Relaxed structures: I-42d AgInSe2(110) on Pnma GeSe(100)

2 cells of AgInSe2(110) on 6 of GeSe(100), with [1-1-1] along [010]; the film is strained by +4.6% and −2.8% in the plane and −0.6% along its normal. The learned potential PET-MAD placed the film on the substrate, for up to three pairs of terminations. DFT then relaxed up to 6 Å on each side of the interface, with the rest of the substrate held and the rest of the film rigid, and the same atoms of each slab alone.

The interface (22 Ag, 60 Ge, 22 In and 104 Se atoms), relaxed in r2SCAN+rVV10:
208
Lattice="-7.5709 0 0 -3.7854 -13.7133 0 0 0 64" pbc="T T F"
Ge -8.523 -10.894 7.197
Ge -4.737 -10.894 7.197
Ge -8.523 -6.323 7.197
Ge -4.737 -6.323 7.197
Ge -4.738 -1.752 7.197
Ge -0.952 -1.752 7.197
Se -6.628 -9.177 7.409
Se -2.842 -9.177 7.409
Se -6.628 -4.606 7.409
Se -2.842 -4.606 7.409
Se -6.628 -0.035 7.409
Se -2.842 -0.035 7.409
Se -8.519 -11.452 9.67
Se -4.734 -11.452 9.67
Se -8.519 -6.88 9.67
Se -4.734 -6.88 9.67
Se -4.734 -2.309 9.67
Se -0.948 -2.309 9.67
Ge -10.412 -13.161 9.886
Ge -6.627 -13.161 9.886
Ge -6.627 -8.59 9.886
Ge -2.841 -8.59 9.886
Ge -6.627 -4.019 9.886
Ge -2.841 -4.019 9.886
Ge -8.517 -9.674 12.713
Ge -4.732 -9.674 12.713
Ge -8.517 -5.103 12.713
Ge -4.732 -5.103 12.713
Ge -4.732 -0.531 12.713
Ge -0.946 -0.531 12.713
Se -10.41 -11.376 12.981
Se -6.625 -11.376 12.981
Se -6.625 -6.805 12.981
Se -2.839 -6.805 12.981
Se -6.624 -2.234 12.981
Se -2.839 -2.234 12.981
Se -8.517 -13.662 15.21
Se -4.732 -13.662 15.21
Se -8.517 -9.091 15.21
Se -4.732 -9.091 15.21
Se -8.517 -4.519 15.21
Se -4.732 -4.519 15.21
Ge -10.41 -11.959 15.477
Ge -6.625 -11.959 15.477
Ge -6.625 -7.388 15.477
Ge -2.839 -7.388 15.477
Ge -6.624 -2.817 15.477
Ge -2.839 -2.817 15.477
Ge -8.517 -10.896 18.166
Ge -4.732 -10.896 18.166
Ge -8.517 -6.325 18.166
Ge -4.732 -6.325 18.166
Ge -4.732 -1.754 18.166
Ge -0.946 -1.754 18.166
Se -6.625 -9.194 18.433
Se -2.839 -9.194 18.433
Se -6.625 -4.623 18.433
Se -2.839 -4.623 18.433
Se -6.625 -0.052 18.433
Se -2.839 -0.052 18.433
Se -8.517 -11.479 20.662
Se -4.732 -11.479 20.662
Se -8.517 -6.908 20.662
Se -4.732 -6.908 20.662
Se -4.732 -2.337 20.662
Se -0.946 -2.337 20.662
Ge -10.41 -13.182 20.93
Ge -6.625 -13.182 20.93
Ge -6.624 -8.611 20.93
Ge -2.839 -8.611 20.93
Ge -6.624 -4.04 20.93
Ge -2.839 -4.04 20.93
Ge -8.517 -9.674 23.618
Ge -4.732 -9.674 23.618
Ge -8.517 -5.103 23.618
Ge -4.732 -5.103 23.618
Ge -4.732 -0.531 23.618
Ge -0.946 -0.531 23.618
Se -10.41 -11.376 23.886
Se -6.625 -11.376 23.886
Se -6.625 -6.805 23.886
Se -2.839 -6.805 23.886
Se -6.624 -2.234 23.886
Se -2.839 -2.234 23.886
Se -8.517 -13.662 26.114
Se -4.732 -13.662 26.114
Se -8.517 -9.091 26.114
Se -4.732 -9.091 26.114
Se -8.517 -4.519 26.114
Se -4.732 -4.519 26.114
Ge -10.41 -11.959 26.382
Ge -6.625 -11.959 26.382
Ge -6.625 -7.388 26.382
Ge -2.839 -7.388 26.382
Ge -6.624 -2.817 26.382
Ge -2.839 -2.817 26.382
Ge -4.738 -10.815 29.021
Ge -8.497 -10.846 29.209
Ge -8.503 -6.311 29.192
Ge -4.681 -6.321 29.227
Ge -0.902 -1.772 29.212
Se -6.63 -9.119 29.347
Se -2.811 -4.607 29.275
Ge -4.715 -1.793 29.252
Se -2.816 -9.132 29.386
Se -6.588 -0.053 29.446
Se -2.829 -0.086 29.448
Se -6.587 -4.614 29.598
Se -4.751 -11.389 31.492
Se -8.493 -11.447 31.746
Se -8.514 -6.859 31.68
Se -4.695 -6.876 31.725
Se -0.948 -2.333 31.736
Se -4.668 -2.318 31.797
Ge -10.46 -13.104 31.926
Ge -6.568 -13.122 31.894
Ge -6.61 -8.593 31.89
Ge -2.816 -8.614 31.897
Ge -2.783 -4.181 31.902
Ge -6.578 -3.847 31.962
Se -3.569 -10.922 34.575
In -7.039 -4.816 34.595
Se -1.945 -4.128 34.658
Se -6.487 -7.375 34.824
Se -4.614 -0.431 34.873
Ag -4.152 -8.54 35.355
Ag -2.332 -1.699 35.386
In -8.935 -11.694 35.451
Se -5.712 -3.947 36.736
Ag -4.702 -11.356 36.846
In -5.869 -1.375 36.947
In -7.702 -8.042 37.015
Se -2.613 -7.194 37.001
Ag -3.144 -4.471 36.954
Se -0.736 -0.377 36.995
Se -7.286 -10.632 37.076
Ag -8.707 -11.573 39.141
In -3.906 -8.086 39.069
Se -6.393 -7.246 39.123
Ag -6.82 -4.59 39.089
Se -1.797 -3.828 39.119
In -2.044 -1.234 39.075
Se -4.568 -0.499 39.054
Se -3.633 -10.677 39.16
Ag -7.779 -8.058 41.234
Se -2.739 -7.259 41.235
Ag -5.886 -1.201 41.234
Se -0.846 -0.403 41.235
In -4.877 -11.527 41.282
Se -7.376 -10.703 41.275
In -2.985 -4.67 41.282
Se -5.483 -3.846 41.275
In -8.663 -11.524 43.383
Se -3.591 -10.704 43.391
Ag -3.995 -8.063 43.434
Se -6.523 -7.257 43.431
In -6.77 -4.667 43.383
Se -1.698 -3.847 43.391
Ag -2.102 -1.207 43.434
Se -4.63 -0.4 43.431
Ag -4.94 -11.486 45.542
Se -7.471 -10.688 45.543
Ag -3.047 -4.629 45.542
Se -5.578 -3.831 45.543
In -7.716 -8.099 45.59
Se -2.644 -7.274 45.583
In -5.824 -1.242 45.59
Se -0.752 -0.418 45.583
Ag -8.726 -11.492 47.742
Se -3.684 -10.685 47.739
In -3.931 -8.095 47.691
Se -6.43 -7.275 47.699
Ag -6.834 -4.635 47.742
Se -1.791 -3.828 47.739
In -2.038 -1.239 47.691
Se -4.537 -0.419 47.699
Ag -7.779 -8.058 49.85
Ag -5.886 -1.201 49.85
In -4.877 -11.527 49.898
Se -7.376 -10.703 49.891
Se -2.739 -7.259 49.851
In -2.985 -4.67 49.898
Se -5.483 -3.846 49.891
Se -0.846 -0.403 49.851
In -8.635 -11.536 52
Se -3.562 -10.675 52
Se -6.55 -7.267 52.036
In -6.743 -4.679 52
Se -1.67 -3.818 52
Se -4.657 -0.41 52.036
Ag -4.015 -8.017 52.071
Ag -2.123 -1.16 52.071
Se -7.352 -10.676 54.103
Se -5.46 -3.819 54.103
In -7.784 -8.105 54.199
Se -2.652 -7.141 54.179
In -5.891 -1.248 54.199
Se -0.76 -0.284 54.179
Ag -4.609 -11.243 54.373
Ag -2.716 -4.387 54.373
Ag -9.281 -11.438 55.651
In -4.301 -8.449 55.678
Ag -7.389 -4.582 55.651
In -2.409 -1.592 55.678
Se -6.491 -7.223 56.242
Se -4.598 -0.366 56.242
Se -3.829 -10.643 56.794
Se -1.936 -3.787 56.794

The strained slab of I-42d AgInSe2(110) alone (22 Ag, 22 In and 44 Se atoms), relaxed in r2SCAN+rVV10:
88
Lattice="-7.5709 0 0 -3.7854 -13.7133 0 0 0 35.84" pbc="T T F"
Se -3.594 -10.778 6.708
Se -1.699 -3.92 6.707
Se -6.581 -7.341 7.209
Se -4.687 -0.484 7.208
In -9.113 -11.748 7.741
In -7.218 -4.892 7.741
Ag -4.259 -8.531 7.821
Ag -2.365 -1.674 7.82
Ag -4.651 -11.331 9.011
Ag -2.749 -4.475 9.011
Se -7.351 -10.783 9.347
Se -5.453 -3.926 9.344
In -7.721 -8.211 9.366
Se -2.591 -7.219 9.381
In -5.826 -1.355 9.365
Se -0.696 -0.362 9.38
Se -3.725 -10.68 11.449
In -3.937 -8.077 11.436
Se -1.829 -3.823 11.45
In -2.043 -1.22 11.435
Ag -8.784 -11.492 11.511
Se -6.439 -7.29 11.452
Ag -6.886 -4.633 11.506
Se -4.545 -0.434 11.451
In -4.882 -11.53 13.64
Se -7.381 -10.705 13.632
Ag -7.784 -8.06 13.591
Se -2.744 -7.262 13.593
In -2.99 -4.673 13.64
Se -5.488 -3.849 13.632
Ag -5.891 -1.204 13.591
Se -0.851 -0.405 13.593
In -8.668 -11.527 15.74
Se -3.596 -10.706 15.748
In -6.775 -4.67 15.74
Se -1.703 -3.85 15.748
Ag -3.999 -8.066 15.791
Se -6.528 -7.26 15.788
Ag -2.107 -1.21 15.791
Se -4.635 -0.403 15.788
Ag -4.945 -11.489 17.899
Se -7.475 -10.69 17.901
In -7.721 -8.101 17.948
Se -2.649 -7.277 17.94
Ag -3.052 -4.632 17.899
Se -5.583 -3.834 17.901
In -5.829 -1.245 17.948
Se -0.756 -0.42 17.94
In -3.936 -8.098 20.048
In -2.043 -1.242 20.048
Ag -8.731 -11.495 20.099
Se -3.689 -10.688 20.096
Se -6.435 -7.278 20.056
Ag -6.838 -4.638 20.099
Se -1.796 -3.831 20.096
Se -4.542 -0.421 20.056
Se -7.381 -10.705 22.248
Ag -7.784 -8.06 22.207
Se -2.744 -7.262 22.209
Se -5.488 -3.849 22.248
Ag -5.891 -1.204 22.207
Se -0.851 -0.405 22.209
In -4.882 -11.53 22.256
In -2.99 -4.673 22.256
In -8.64 -11.538 24.357
Se -3.567 -10.678 24.358
Ag -4.02 -8.019 24.428
Se -6.555 -7.269 24.393
In -6.747 -4.682 24.357
Se -1.675 -3.821 24.358
Ag -2.127 -1.163 24.428
Se -4.662 -0.413 24.393
Se -7.357 -10.679 26.46
Se -2.657 -7.144 26.536
Se -5.465 -3.822 26.46
Se -0.764 -0.287 26.536
In -7.789 -8.108 26.556
In -5.896 -1.251 26.556
Ag -4.614 -11.246 26.73
Ag -2.721 -4.39 26.73
Ag -9.286 -11.441 28.008
In -4.306 -8.452 28.036
Ag -7.393 -4.584 28.008
In -2.414 -1.595 28.036
Se -6.496 -7.226 28.599
Se -4.603 -0.369 28.599
Se -3.833 -10.646 29.151
Se -1.941 -3.789 29.151
